Relaxed structures: Fd-3m YNi2(110) on P6/mmm YSi2(11-20)

4 cells of YNi2(110) on 5 of YSi2(11-20), with [001] along [1-100]; the film is strained by −0.8% and −1.0% in the plane and +0.9% along its normal. The learned potential PET-MAD placed the film on the substrate, for up to three pairs of terminations. DFT then relaxed up to 6 Å on each side of the interface, with the rest of the substrate held and the rest of the film rigid, and the same atoms of each slab alone.

The interface (80 Ni, 60 Si and 70 Y atoms), relaxed in r2SCAN+rVV10:
210
Lattice="0 7.0437 0 -19.8767 0 0 0 0 38.4" pbc="T T F"
Si -17.89 1.231 7.561
Si -13.915 1.231 7.561
Si -9.939 1.231 7.561
Si -5.964 1.231 7.561
Si -1.988 1.231 7.561
Si -17.892 5.827 7.565
Si -13.916 5.827 7.565
Si -9.941 5.827 7.565
Si -5.966 5.827 7.565
Si -1.99 5.827 7.565
Y -15.906 3.533 7.83
Y -11.931 3.533 7.83
Y -7.955 3.533 7.83
Y -3.98 3.533 7.83
Y -0.005 3.533 7.83
Y -15.904 0.005 9.62
Y -11.929 0.005 9.62
Y -7.954 0.005 9.62
Y -3.978 0.005 9.62
Y -0.003 0.005 9.62
Si -17.891 2.324 9.645
Si -13.916 2.324 9.645
Si -9.941 2.324 9.645
Si -5.965 2.324 9.645
Si -1.99 2.324 9.645
Si -17.893 4.73 9.648
Si -13.918 4.73 9.648
Si -9.943 4.73 9.648
Si -5.967 4.73 9.648
Si -1.992 4.73 9.648
Si -17.89 1.167 11.664
Si -13.915 1.167 11.664
Si -9.94 1.167 11.664
Si -5.964 1.167 11.664
Si -1.989 1.167 11.664
Y -15.903 3.525 11.675
Y -11.928 3.525 11.675
Y -7.952 3.525 11.675
Y -3.977 3.525 11.675
Y -0.002 3.525 11.675
Si -17.886 5.884 11.666
Si -13.911 5.884 11.666
Si -9.935 5.884 11.666
Si -5.96 5.884 11.666
Si -1.984 5.884 11.666
Y -11.925 0.003 13.625
Y -7.948 0.019 13.61
Y -3.979 0.018 13.627
Si -9.951 2.346 13.64
Si -5.953 2.366 13.639
Si -17.909 4.662 13.633
Si -13.885 4.7 13.64
Y -15.904 7.032 13.618
Y 0 7.018 13.629
Si -17.897 2.296 13.723
Si -13.899 2.347 13.674
Si -1.998 2.342 13.679
Si -9.945 4.695 13.675
Si -5.965 4.72 13.706
Si -1.991 4.687 13.675
Y -15.872 3.539 15.458
Y -11.919 3.53 15.541
Y -7.971 3.524 15.514
Y -3.968 3.545 15.603
Y -0.023 3.497 15.588
Si -13.912 1.093 15.693
Si -1.981 1.158 15.713
Si -9.979 1.275 15.722
Si -5.963 1.305 15.734
Si -17.882 5.749 15.722
Si -13.884 5.777 15.723
Si -2.005 5.876 15.707
Si -9.928 5.962 15.682
Si -5.986 5.968 15.741
Si -17.866 1.104 15.802
Y -4.043 0.101 17.645
Y -7.974 0.377 17.617
Y -19.828 6.909 17.641
Y -11.92 7.035 17.642
Si -14.398 2.209 17.705
Si -1.806 2.333 17.731
Si -10.058 2.579 17.732
Si -17.979 4.367 17.75
Si -13.77 4.474 17.728
Si -2.151 4.695 17.723
Si -9.547 4.874 17.718
Y -15.893 6.62 17.66
Si -17.026 2.242 17.783
Si -5.929 2.646 17.763
Si -6.559 4.888 17.779
Ni -8.122 5.373 19.418
Ni -15.659 1.634 19.483
Ni -5.744 1.536 19.571
Ni -10.549 1.574 19.557
Ni -0.838 1.627 19.562
Ni -13.278 5.447 19.568
Ni -3.108 5.392 19.563
Ni -18.06 5.496 19.558
Y -13.085 2.458 20.288
Y -3.263 2.519 20.291
Y -8.146 2.614 20.281
Y -15.669 4.404 20.348
Y -0.67 4.497 20.276
Y -10.725 4.566 20.323
Y -18.195 2.423 20.401
Y -5.615 4.572 20.454
Ni -11.906 7.033 20.745
Ni -9.385 7 20.732
Ni -14.414 0.014 20.763
Ni -19.387 7.026 20.759
Ni -16.847 7.037 20.78
Ni -6.955 7.017 20.764
Ni -4.425 7.035 20.771
Ni -1.968 7.027 20.799
Ni -15.636 1.834 21.894
Ni -10.654 1.799 21.92
Ni -5.695 1.796 21.938
Ni -0.729 1.805 21.943
Ni -18.114 5.217 21.932
Ni -13.15 5.217 21.931
Ni -8.173 5.176 21.862
Ni -3.205 5.211 21.947
Y -13.149 0.928 23.126
Y -8.189 0.946 23.082
Y -3.197 0.932 23.127
Ni -19.358 3.502 23.132
Ni -16.876 3.508 23.13
Ni -14.385 3.509 23.119
Ni -11.9 3.51 23.117
Ni -9.423 3.514 23.11
Ni -6.931 3.516 23.127
Ni -4.452 3.514 23.14
Ni -1.966 3.507 23.128
Y -15.617 6.09 23.111
Y -10.65 6.105 23.134
Y -0.731 6.081 23.121
Y -18.108 0.893 23.168
Y -5.708 6.136 23.18
Ni -15.628 1.749 24.414
Ni -0.719 1.749 24.433
Ni -10.661 1.753 24.424
Ni -5.695 1.757 24.429
Ni -18.115 5.262 24.428
Ni -13.141 5.266 24.426
Ni -8.18 5.274 24.405
Ni -3.211 5.268 24.433
Y -18.114 2.62 25.67
Y -13.144 2.62 25.67
Y -8.175 2.62 25.67
Y -3.206 2.62 25.67
Y -15.629 4.398 25.67
Y -10.66 4.398 25.67
Y -5.691 4.398 25.67
Y -0.721 4.398 25.67
Ni -19.354 7.034 25.671
Ni -16.874 7.028 25.669
Ni -14.385 7.034 25.671
Ni -11.904 7.028 25.669
Ni -9.416 7.034 25.671
Ni -6.935 7.028 25.669
Ni -4.447 7.034 25.671
Ni -1.966 7.028 25.669
Ni -15.63 1.772 26.924
Ni -10.66 1.772 26.924
Ni -5.691 1.772 26.924
Ni -0.722 1.772 26.924
Ni -18.113 5.245 26.927
Ni -13.144 5.245 26.927
Ni -8.175 5.245 26.927
Ni -3.206 5.245 26.927
Y -18.112 0.899 28.129
Y -13.143 0.899 28.129
Y -8.173 0.899 28.129
Y -3.204 0.899 28.129
Y -15.627 6.118 28.129
Y -10.658 6.118 28.129
Y -5.689 6.118 28.129
Y -0.72 6.118 28.129
Ni -19.36 3.508 28.261
Ni -16.873 3.511 28.261
Ni -14.391 3.508 28.261
Ni -11.903 3.511 28.261
Ni -9.422 3.508 28.261
Ni -6.934 3.511 28.261
Ni -4.452 3.508 28.261
Ni -1.965 3.511 28.261
Ni -15.63 1.854 29.512
Ni -10.661 1.854 29.512
Ni -5.692 1.854 29.512
Ni -0.723 1.854 29.512
Ni -18.115 5.163 29.512
Ni -13.146 5.163 29.512
Ni -8.177 5.163 29.512
Ni -3.207 5.163 29.512
Ni -19.361 7.033 30.412
Ni -16.875 7.026 30.411
Ni -14.392 7.033 30.412
Ni -11.906 7.026 30.411
Ni -9.422 7.033 30.412
Ni -6.936 7.026 30.411
Ni -4.453 7.033 30.412
Ni -1.967 7.026 30.411
Y -18.107 2.396 30.834
Y -13.138 2.396 30.834
Y -8.169 2.396 30.834
Y -3.2 2.396 30.834
Y -15.621 4.624 30.839
Y -10.652 4.624 30.839
Y -5.683 4.624 30.839
Y -0.714 4.624 30.839

The strained slab of Fd-3m YNi2(110) alone (80 Ni and 40 Y atoms), relaxed in r2SCAN+rVV10:
120
Lattice="0 7.0437 0 -19.8767 0 0 0 0 25.6" pbc="T T F"
Ni -15.628 1.703 7.156
Ni -10.658 1.704 7.157
Ni -5.691 1.705 7.157
Ni -0.722 1.703 7.157
Ni -18.113 5.309 7.157
Ni -13.145 5.31 7.157
Ni -8.175 5.311 7.157
Ni -3.205 5.31 7.157
Y -18.113 2.483 7.891
Y -13.143 2.485 7.894
Y -8.175 2.488 7.9
Y -3.206 2.486 7.897
Y -15.629 4.526 7.901
Y -10.66 4.529 7.894
Y -5.69 4.531 7.892
Y -0.72 4.527 7.899
Ni -19.356 7.029 8.343
Ni -16.871 7.028 8.343
Ni -14.386 7.029 8.343
Ni -11.902 7.029 8.343
Ni -9.417 7.029 8.343
Ni -6.933 7.029 8.343
Ni -4.448 7.029 8.343
Ni -1.963 7.029 8.344
Ni -15.629 1.795 9.46
Ni -10.66 1.795 9.46
Ni -5.69 1.795 9.46
Ni -0.721 1.795 9.46
Ni -18.113 5.219 9.461
Ni -13.144 5.219 9.46
Ni -8.175 5.219 9.46
Ni -3.206 5.219 9.46
Y -18.113 0.913 10.703
Y -13.144 0.912 10.704
Y -8.175 0.91 10.705
Y -3.206 0.911 10.704
Ni -19.356 3.507 10.676
Ni -16.871 3.507 10.676
Ni -14.387 3.507 10.676
Ni -11.902 3.507 10.676
Ni -9.417 3.507 10.676
Ni -6.933 3.507 10.676
Ni -4.448 3.507 10.676
Ni -1.964 3.507 10.676
Y -15.629 6.104 10.706
Y -10.66 6.103 10.704
Y -5.69 6.102 10.704
Y -0.721 6.104 10.705
Ni -15.629 1.758 11.96
Ni -10.66 1.758 11.96
Ni -5.691 1.758 11.96
Ni -0.721 1.758 11.96
Ni -18.114 5.256 11.961
Ni -13.144 5.255 11.961
Ni -8.175 5.255 11.961
Ni -3.206 5.255 11.961
Y -18.112 2.618 13.225
Y -13.143 2.618 13.225
Y -8.174 2.618 13.225
Y -3.205 2.618 13.225
Y -15.628 4.397 13.225
Y -10.658 4.397 13.225
Y -5.689 4.397 13.225
Y -0.72 4.397 13.225
Ni -19.353 7.032 13.226
Ni -16.872 7.026 13.224
Ni -14.384 7.032 13.226
Ni -11.903 7.026 13.224
Ni -9.415 7.032 13.226
Ni -6.934 7.026 13.224
Ni -4.445 7.032 13.226
Ni -1.965 7.026 13.224
Ni -15.628 1.77 14.479
Ni -10.659 1.77 14.479
Ni -5.69 1.77 14.479
Ni -0.721 1.77 14.479
Ni -18.112 5.243 14.482
Ni -13.143 5.243 14.482
Ni -8.174 5.243 14.482
Ni -3.205 5.243 14.482
Y -18.11 0.897 15.684
Y -13.141 0.897 15.684
Y -8.172 0.897 15.684
Y -3.203 0.897 15.684
Y -15.626 6.117 15.684
Y -10.657 6.117 15.684
Y -5.688 6.117 15.684
Y -0.719 6.117 15.684
Ni -19.359 3.506 15.815
Ni -16.871 3.509 15.816
Ni -14.389 3.506 15.815
Ni -11.902 3.509 15.816
Ni -9.42 3.506 15.815
Ni -6.933 3.509 15.816
Ni -4.451 3.506 15.815
Ni -1.964 3.509 15.816
Ni -15.629 1.853 17.067
Ni -10.66 1.853 17.067
Ni -5.691 1.853 17.067
Ni -0.722 1.853 17.067
Ni -18.114 5.161 17.067
Ni -13.144 5.161 17.067
Ni -8.175 5.161 17.067
Ni -3.206 5.161 17.067
Ni -19.359 7.031 17.967
Ni -16.874 7.024 17.966
Ni -14.39 7.031 17.967
Ni -11.904 7.024 17.966
Ni -9.421 7.031 17.967
Ni -6.935 7.024 17.966
Ni -4.452 7.031 17.967
Ni -1.966 7.024 17.966
Y -18.106 2.394 18.388
Y -13.137 2.394 18.388
Y -8.168 2.394 18.388
Y -3.199 2.394 18.388
Y -15.62 4.622 18.394
Y -10.651 4.622 18.394
Y -5.682 4.622 18.394
Y -0.713 4.622 18.394

The interface (80 Ni, 60 Si and 70 Y atoms), relaxed in r2SCAN+rVV10:
210
Lattice="0 7.0437 0 -19.8767 0 0 0 0 38.4" pbc="T T F"
Si -17.89 1.231 7.362
Si -13.915 1.231 7.362
Si -9.939 1.231 7.362
Si -5.964 1.231 7.362
Si -1.988 1.231 7.362
Si -17.892 5.827 7.366
Si -13.916 5.827 7.366
Si -9.941 5.827 7.366
Si -5.966 5.827 7.366
Si -1.99 5.827 7.366
Y -15.906 3.533 7.631
Y -11.931 3.533 7.631
Y -7.955 3.533 7.631
Y -3.98 3.533 7.631
Y -0.005 3.533 7.631
Y -15.904 0.005 9.42
Y -11.929 0.005 9.42
Y -7.954 0.005 9.42
Y -3.978 0.005 9.42
Y -0.003 0.005 9.42
Si -17.891 2.324 9.446
Si -13.916 2.324 9.446
Si -9.941 2.324 9.446
Si -5.965 2.324 9.446
Si -1.99 2.324 9.446
Si -17.893 4.73 9.449
Si -13.918 4.73 9.449
Si -9.943 4.73 9.449
Si -5.967 4.73 9.449
Si -1.992 4.73 9.449
Si -17.89 1.167 11.464
Si -13.915 1.167 11.464
Si -9.94 1.167 11.464
Si -5.964 1.167 11.464
Si -1.989 1.167 11.464
Y -15.903 3.525 11.476
Y -11.928 3.525 11.476
Y -7.952 3.525 11.476
Y -3.977 3.525 11.476
Y -0.002 3.525 11.476
Si -17.886 5.884 11.467
Si -13.911 5.884 11.467
Si -9.935 5.884 11.467
Si -5.96 5.884 11.467
Si -1.984 5.884 11.467
Y -11.905 0.017 13.446
Y -3.998 0.019 13.444
Si -9.927 4.67 13.44
Si -5.982 4.67 13.439
Y -7.953 7.042 13.42
Y -15.902 0.011 13.474
Y -0.004 0.011 13.472
Si -13.927 2.279 13.527
Si -9.932 2.299 13.461
Si -5.976 2.301 13.459
Si -1.977 2.279 13.527
Si -17.893 4.646 13.53
Si -13.939 4.65 13.471
Si -1.97 4.65 13.472
Si -17.892 2.256 13.597
Y -7.956 3.49 15.302
Y -11.874 3.557 15.285
Y -4.036 3.556 15.286
Si -9.846 5.887 15.441
Si -6.063 5.888 15.438
Si -13.836 5.969 15.438
Si -2.071 5.973 15.436
Y -15.896 3.543 15.492
Y -0.012 3.545 15.501
Si -17.896 5.95 15.518
Si -9.943 1.29 15.576
Si -5.97 1.292 15.573
Si -13.824 1.349 15.748
Si -2.084 1.356 15.75
Si -17.894 1.289 15.86
Y -7.953 0.207 17.219
Y -11.709 6.904 17.286
Y -4.2 6.911 17.272
Si -13.759 4.626 17.394
Si -2.16 4.631 17.393
Si -9.738 4.626 17.5
Si -6.177 4.627 17.495
Si -17.888 4.854 17.522
Y -15.625 6.989 17.47
Y -0.296 6.992 17.475
Si -10.006 2.181 18.059
Si -5.91 2.183 18.068
Ni -11.828 3.661 18.084
Ni -4.091 3.673 18.096
Si -17.899 1.325 18.295
Si -13.403 2.046 18.274
Si -2.528 2.049 18.278
Ni -7.961 3.341 18.415
Ni -17.922 3.321 19.051
Y -15.459 3.764 19.538
Y -0.493 3.776 19.562
Ni -11.661 1.575 19.811
Ni -4.282 1.58 19.813
Ni -9.179 1.503 20.047
Ni -6.765 1.503 20.047
Y -7.994 5.971 20.044
Y -13.148 5.917 20.08
Y -2.805 5.921 20.077
Ni -19.165 1.393 20.176
Ni -16.656 1.397 20.182
Ni -14.261 1.363 20.174
Ni -1.682 1.362 20.178
Y -10.434 4.167 20.248
Y -5.523 4.184 20.248
Y -17.903 5.936 20.172
Ni -12.94 3.239 21.262
Ni -3.012 3.242 21.26
Ni -7.975 3.251 21.299
Ni -10.512 6.852 21.255
Ni -5.443 6.857 21.256
Ni -17.915 3.262 21.431
Ni -15.456 6.691 21.361
Ni -0.49 6.686 21.357
Y -15.421 2.468 22.535
Y -0.53 2.462 22.539
Ni -14.189 4.998 22.541
Ni -1.762 4.997 22.539
Y -12.952 0.619 22.586
Y -7.974 0.594 22.609
Y -3.002 0.618 22.585
Y -10.458 2.347 22.634
Y -5.492 2.352 22.631
Ni -19.153 5.003 22.61
Ni -16.675 5.005 22.612
Ni -11.727 5.029 22.568
Ni -4.225 5.031 22.568
Ni -9.213 5.054 22.567
Ni -6.742 5.055 22.569
Y -17.913 0.654 22.661
Ni -12.94 3.263 23.828
Ni -7.976 3.274 23.827
Ni -3.012 3.263 23.827
Ni -10.47 6.767 23.844
Ni -5.483 6.768 23.845
Ni -17.914 3.256 23.895
Ni -15.419 6.769 23.86
Ni -0.534 6.768 23.858
Ni -19.158 1.492 25.108
Ni -16.669 1.497 25.11
Ni -14.189 1.492 25.108
Ni -11.7 1.497 25.11
Ni -9.22 1.492 25.108
Ni -6.731 1.497 25.11
Ni -4.25 1.492 25.108
Ni -1.762 1.497 25.11
Y -15.429 4.127 25.109
Y -10.46 4.127 25.109
Y -5.49 4.127 25.109
Y -0.521 4.127 25.109
Y -17.913 5.906 25.109
Y -12.944 5.906 25.109
Y -7.975 5.906 25.109
Y -3.006 5.906 25.109
Ni -17.914 3.271 26.337
Ni -12.945 3.271 26.337
Ni -7.976 3.271 26.337
Ni -3.007 3.271 26.337
Ni -15.429 6.768 26.372
Ni -10.46 6.768 26.372
Ni -5.491 6.768 26.372
Ni -0.521 6.768 26.372
Y -17.913 0.57 27.609
Y -12.944 0.57 27.609
Y -7.974 0.57 27.609
Y -3.005 0.57 27.609
Y -15.428 2.418 27.598
Y -10.459 2.418 27.598
Y -5.49 2.418 27.598
Y -0.52 2.418 27.598
Ni -19.159 5.027 27.671
Ni -16.673 5.025 27.67
Ni -14.19 5.027 27.671
Ni -11.704 5.025 27.67
Ni -9.221 5.027 27.671
Ni -6.735 5.025 27.67
Ni -4.251 5.027 27.671
Ni -1.765 5.025 27.67
Ni -17.914 3.308 28.806
Ni -12.945 3.308 28.806
Ni -7.976 3.308 28.806
Ni -3.007 3.308 28.806
Ni -15.429 6.667 28.962
Ni -10.46 6.667 28.962
Ni -5.491 6.667 28.962
Ni -0.522 6.667 28.962
Ni -19.164 1.486 29.914
Ni -16.666 1.489 29.914
Ni -14.195 1.486 29.914
Ni -11.697 1.489 29.914
Ni -9.226 1.486 29.914
Ni -6.727 1.489 29.914
Ni -4.257 1.486 29.914
Ni -1.758 1.489 29.914
Y -15.425 3.922 30.41
Y -10.456 3.922 30.41
Y -5.487 3.922 30.41
Y -0.518 3.922 30.41
Y -17.908 6.093 30.371
Y -12.939 6.093 30.371
Y -7.97 6.093 30.371
Y -3.001 6.093 30.371
Ni -17.908 3.259 31.087
Ni -12.939 3.259 31.087
Ni -7.97 3.259 31.087
Ni -3.001 3.259 31.087

The strained slab of Fd-3m YNi2(110) alone (80 Ni and 40 Y atoms), relaxed in r2SCAN+rVV10:
120
Lattice="0 7.0437 0 -19.8767 0 0 0 0 25.6" pbc="T T F"
Ni -17.925 3.221 6.784
Ni -12.956 3.221 6.783
Ni -7.987 3.221 6.784
Ni -3.018 3.221 6.783
Y -17.925 6.045 7.546
Y -12.956 6.047 7.543
Y -7.986 6.045 7.546
Y -3.017 6.046 7.544
Y -15.44 3.919 7.563
Y -10.472 3.92 7.564
Y -5.502 3.919 7.563
Y -0.533 3.919 7.563
Ni -19.175 1.463 7.983
Ni -16.675 1.464 7.983
Ni -14.206 1.463 7.983
Ni -11.706 1.464 7.983
Ni -9.237 1.463 7.983
Ni -6.737 1.464 7.983
Ni -4.268 1.463 7.983
Ni -1.767 1.464 7.983
Ni -15.44 6.652 8.939
Ni -10.472 6.652 8.939
Ni -5.502 6.652 8.939
Ni -0.533 6.652 8.939
Ni -17.925 3.269 9.072
Ni -12.956 3.269 9.072
Ni -7.987 3.269 9.072
Ni -3.017 3.269 9.072
Ni -19.172 4.994 10.228
Ni -16.679 4.994 10.228
Ni -14.203 4.993 10.228
Ni -11.71 4.993 10.228
Ni -9.234 4.994 10.228
Ni -6.74 4.994 10.228
Ni -4.265 4.993 10.228
Ni -1.771 4.994 10.228
Y -17.925 0.538 10.292
Y -12.956 0.538 10.291
Y -7.987 0.538 10.292
Y -3.018 0.538 10.291
Y -15.441 2.375 10.326
Y -10.472 2.375 10.326
Y -5.502 2.375 10.326
Y -0.533 2.375 10.326
Ni -15.441 6.738 11.535
Ni -10.472 6.738 11.535
Ni -5.503 6.738 11.535
Ni -0.534 6.738 11.535
Ni -17.925 3.256 11.551
Ni -12.956 3.256 11.551
Ni -7.987 3.256 11.551
Ni -3.018 3.256 11.551
Ni -19.169 1.47 12.806
Ni -16.68 1.476 12.808
Ni -14.2 1.47 12.806
Ni -11.711 1.476 12.808
Ni -9.231 1.47 12.806
Ni -6.742 1.476 12.808
Ni -4.262 1.47 12.806
Ni -1.773 1.476 12.808
Y -15.44 4.106 12.807
Y -10.471 4.106 12.807
Y -5.502 4.106 12.807
Y -0.532 4.106 12.807
Y -17.924 5.885 12.807
Y -12.955 5.885 12.807
Y -7.986 5.885 12.807
Y -3.017 5.885 12.807
Ni -17.925 3.25 14.035
Ni -12.956 3.25 14.035
Ni -7.987 3.25 14.035
Ni -3.018 3.25 14.035
Ni -15.44 6.747 14.069
Ni -10.471 6.747 14.069
Ni -5.502 6.747 14.069
Ni -0.533 6.747 14.069
Y -17.924 0.549 15.306
Y -12.955 0.549 15.306
Y -7.986 0.549 15.306
Y -3.016 0.549 15.306
Y -15.439 2.397 15.295
Y -10.47 2.397 15.295
Y -5.501 2.397 15.295
Y -0.531 2.397 15.295
Ni -19.17 5.006 15.368
Ni -16.684 5.004 15.367
Ni -14.201 5.006 15.368
Ni -11.715 5.004 15.367
Ni -9.232 5.006 15.368
Ni -6.746 5.004 15.367
Ni -4.263 5.006 15.368
Ni -1.776 5.004 15.367
Ni -17.925 3.287 16.504
Ni -12.956 3.287 16.504
Ni -7.987 3.287 16.504
Ni -3.018 3.287 16.504
Ni -15.44 6.646 16.66
Ni -10.471 6.646 16.66
Ni -5.502 6.646 16.66
Ni -0.533 6.646 16.66
Ni -19.175 1.465 17.612
Ni -16.677 1.467 17.612
Ni -14.206 1.465 17.612
Ni -11.708 1.467 17.612
Ni -9.237 1.465 17.612
Ni -6.739 1.467 17.612
Ni -4.268 1.465 17.612
Ni -1.769 1.467 17.612
Y -15.436 3.901 18.107
Y -10.467 3.901 18.107
Y -5.498 3.901 18.107
Y -0.529 3.901 18.107
Y -17.919 6.072 18.068
Y -12.95 6.072 18.068
Y -7.981 6.072 18.068
Y -3.012 6.072 18.068
Ni -17.919 3.238 18.784
Ni -12.95 3.238 18.784
Ni -7.981 3.238 18.784
Ni -3.012 3.238 18.784

The interface (80 Ni, 60 Si and 70 Y atoms), relaxed in r2SCAN+rVV10:
210
Lattice="0 7.0437 0 -19.8767 0 0 0 0 38.4" pbc="T T F"
Si -17.89 1.231 7.405
Si -13.915 1.231 7.405
Si -9.939 1.231 7.405
Si -5.964 1.231 7.405
Si -1.988 1.231 7.405
Si -17.892 5.827 7.409
Si -13.916 5.827 7.409
Si -9.941 5.827 7.409
Si -5.966 5.827 7.409
Si -1.99 5.827 7.409
Y -15.906 3.533 7.674
Y -11.931 3.533 7.674
Y -7.955 3.533 7.674
Y -3.98 3.533 7.674
Y -0.005 3.533 7.674
Y -15.904 0.005 9.464
Y -11.929 0.005 9.464
Y -7.954 0.005 9.464
Y -3.978 0.005 9.464
Y -0.003 0.005 9.464
Si -17.891 2.324 9.489
Si -13.916 2.324 9.489
Si -9.941 2.324 9.489
Si -5.965 2.324 9.489
Si -1.99 2.324 9.489
Si -17.893 4.73 9.492
Si -13.918 4.73 9.492
Si -9.943 4.73 9.492
Si -5.967 4.73 9.492
Si -1.992 4.73 9.492
Si -17.89 1.167 11.508
Si -13.915 1.167 11.508
Si -9.94 1.167 11.508
Si -5.964 1.167 11.508
Si -1.989 1.167 11.508
Y -15.903 3.525 11.52
Y -11.928 3.525 11.52
Y -7.952 3.525 11.52
Y -3.977 3.525 11.52
Y -0.002 3.525 11.52
Si -17.886 5.884 11.51
Si -13.911 5.884 11.51
Si -9.935 5.884 11.51
Si -5.96 5.884 11.51
Si -1.984 5.884 11.51
Y -19.869 7.01 13.448
Y -15.908 7.011 13.448
Si -17.89 2.369 13.494
Si -13.916 2.369 13.496
Si -9.939 2.359 13.549
Si -5.963 2.359 13.549
Si -1.986 2.369 13.496
Si -17.89 4.737 13.506
Si -13.914 4.717 13.527
Si -1.99 4.717 13.526
Y -11.909 7.016 13.499
Y -7.95 7.032 13.536
Y -3.992 7.016 13.499
Si -9.937 4.751 13.593
Si -5.967 4.751 13.592
Y -19.835 3.472 15.344
Y -15.945 3.473 15.346
Si -17.89 1.012 15.435
Si -13.985 1.059 15.424
Si -1.918 1.057 15.422
Y -11.965 3.482 15.418
Y -3.937 3.481 15.417
Y -7.951 3.515 15.473
Si -9.978 1.146 15.604
Si -5.924 1.146 15.604
Si -17.89 5.653 15.697
Si -13.939 5.703 15.652
Si -1.964 5.701 15.652
Si -9.983 5.792 15.779
Si -5.919 5.792 15.778
Y -19.817 6.938 17.304
Y -15.963 6.941 17.304
Y -12.141 0.117 17.433
Y -3.761 0.117 17.432
Si -17.892 2.269 17.369
Si -14.193 2.398 17.361
Si -1.708 2.394 17.359
Y -7.95 0.063 17.495
Si -10.07 2.539 17.548
Si -5.832 2.539 17.547
Si -17.888 4.783 18.074
Si -10.169 5.124 18.211
Si -5.733 5.125 18.211
Si -15.318 4.276 18.919
Si -0.58 4.276 18.921
Y -12.415 3.592 19.186
Y -3.482 3.597 19.177
Y -7.95 3.502 19.333
Ni -19.073 5.789 19.899
Ni -16.702 5.789 19.9
Ni -14.046 5.846 19.874
Ni -1.854 5.847 19.874
Y -14.869 1.42 19.99
Y -1.029 1.422 19.99
Ni -11.587 5.899 19.985
Ni -4.314 5.899 19.986
Y -17.887 2.718 20.096
Ni -9.144 5.833 20.09
Ni -6.756 5.835 20.09
Y -10.278 1.304 20.162
Y -5.618 1.307 20.163
Ni -15.416 3.898 21.203
Ni -0.484 3.899 21.204
Ni -10.389 3.959 21.248
Ni -5.512 3.959 21.247
Ni -17.89 0.343 21.307
Ni -12.807 0.439 21.295
Ni -3.093 0.438 21.296
Ni -7.95 0.467 21.326
Y -12.932 4.692 22.309
Y -2.97 4.69 22.306
Y -7.95 4.716 22.405
Y -15.383 6.581 22.435
Y -0.519 6.58 22.436
Ni -19.15 2.154 22.513
Ni -16.628 2.154 22.513
Ni -14.146 2.164 22.533
Ni -11.668 2.199 22.492
Ni -9.182 2.191 22.534
Ni -6.719 2.191 22.535
Ni -4.233 2.199 22.493
Ni -1.755 2.164 22.533
Y -17.889 4.79 22.453
Y -10.442 6.525 22.602
Y -5.46 6.525 22.601
Ni -15.398 3.962 23.741
Ni -0.504 3.961 23.742
Ni -17.889 0.419 23.776
Ni -12.917 0.408 23.773
Ni -7.951 0.417 23.788
Ni -2.985 0.408 23.773
Ni -10.441 3.942 23.779
Ni -5.462 3.942 23.779
Y -15.404 1.299 25.018
Y -10.434 1.299 25.018
Y -5.465 1.299 25.018
Y -0.496 1.299 25.018
Y -17.888 3.078 25.018
Y -12.919 3.078 25.018
Y -7.95 3.078 25.018
Y -2.981 3.078 25.018
Ni -19.133 5.707 25.017
Ni -16.644 5.713 25.019
Ni -14.164 5.707 25.017
Ni -11.675 5.713 25.019
Ni -9.194 5.707 25.017
Ni -6.706 5.713 25.019
Ni -4.225 5.707 25.017
Ni -1.737 5.713 25.019
Ni -17.89 0.432 26.255
Ni -12.92 0.432 26.255
Ni -7.951 0.432 26.255
Ni -2.982 0.432 26.255
Ni -15.404 3.944 26.257
Ni -10.435 3.944 26.257
Ni -5.466 3.944 26.257
Ni -0.497 3.944 26.257
Ni -19.133 2.19 27.547
Ni -16.649 2.188 27.547
Ni -14.163 2.19 27.547
Ni -11.68 2.188 27.547
Ni -9.194 2.19 27.547
Ni -6.711 2.188 27.547
Ni -4.225 2.19 27.547
Ni -1.742 2.188 27.547
Y -17.887 4.778 27.543
Y -12.918 4.778 27.543
Y -7.949 4.778 27.543
Y -2.979 4.778 27.543
Y -15.404 6.642 27.542
Y -10.434 6.642 27.542
Y -5.465 6.642 27.542
Y -0.496 6.642 27.542
Ni -17.89 0.495 28.738
Ni -12.921 0.495 28.738
Ni -7.952 0.495 28.738
Ni -2.983 0.495 28.738
Ni -15.405 3.882 28.739
Ni -10.435 3.882 28.739
Ni -5.466 3.882 28.739
Ni -0.497 3.882 28.739
Ni -19.132 5.711 29.863
Ni -16.648 5.712 29.865
Ni -14.163 5.711 29.863
Ni -11.678 5.712 29.865
Ni -9.194 5.711 29.863
Ni -6.709 5.712 29.865
Ni -4.225 5.711 29.863
Ni -1.74 5.712 29.865
Y -15.401 1.147 30.403
Y -10.432 1.147 30.403
Y -5.463 1.147 30.403
Y -0.493 1.147 30.403
Y -17.885 3.231 30.404
Y -12.915 3.231 30.404
Y -7.946 3.231 30.404
Y -2.977 3.231 30.404
Ni -17.885 0.369 31.037
Ni -12.916 0.369 31.037
Ni -7.947 0.369 31.037
Ni -2.978 0.369 31.037
Ni -15.402 4.014 31.038
Ni -10.433 4.014 31.038
Ni -5.463 4.014 31.038
Ni -0.494 4.014 31.038
